Relaxed point defects in AgAu2 (Immm)

Each is one defect in a periodic cell, named by the atoms that it adds and removes. Nearby atoms may have rearranged, and its site needn't be the most stable one. Unless it was free, the lattice is the bulk crystal's, which may come from another functional.

Ca in place of one Au atom (Ag16Au31Ca), relaxed in r2SCAN:
48
Lattice="-5.7707 8.3197 0 -5.7707 -8.3197 0 5.7707 0 8.716" pbc="T T T"
Ag -5.766 -4.172 0
Ag -8.66 0.003 -0.001
Ag -2.872 0.003 0
Ag -5.766 4.177 0
Ag -5.766 0.003 0.054
Au -4.304 -6.228 1.43
Au -1.455 -2.086 1.43
Au -1.456 2.092 1.43
Au -4.304 6.234 1.43
Au -7.2 -2.098 1.456
Au -4.331 -2.098 1.456
Au -7.2 2.104 1.456
Au -4.331 2.104 1.456
Au -5.765 -4.205 2.919
Au -2.88 -4.157 2.91
Au -8.618 0.003 2.908
Au -5.765 0.003 2.911
Au -2.912 0.003 2.908
Ca 0.006 0.003 2.894
Au -5.765 4.21 2.919
Au -2.88 4.163 2.91
Ag -7.2 -2.096 4.349
Ag -4.331 -2.096 4.348
Ag -7.2 2.102 4.349
Ag -4.331 2.102 4.348
Ag -4.293 -6.194 4.405
Ag -1.467 -2.12 4.404
Ag -1.467 2.126 4.405
Ag -4.293 6.2 4.404
Au -2.88 -4.157 5.837
Au 0.005 -4.162 5.824
Au -5.766 0.003 5.75
Au -2.858 0.003 5.78
Au 0.005 0.003 5.832
Au 2.867 0.003 5.78
Au -2.88 4.163 5.837
Au 0.005 4.167 5.824
Au -1.44 -6.249 7.248
Au -4.32 -2.065 7.248
Au -4.32 2.071 7.248
Au -1.441 6.255 7.248
Au -1.429 -2.07 7.299
Au 1.439 -2.07 7.299
Au -1.429 2.075 7.299
Au 1.439 2.075 7.299
Ag -5.766 0.003 8.632
Ag -2.88 -4.157 8.694
Ag -2.88 4.163 8.694
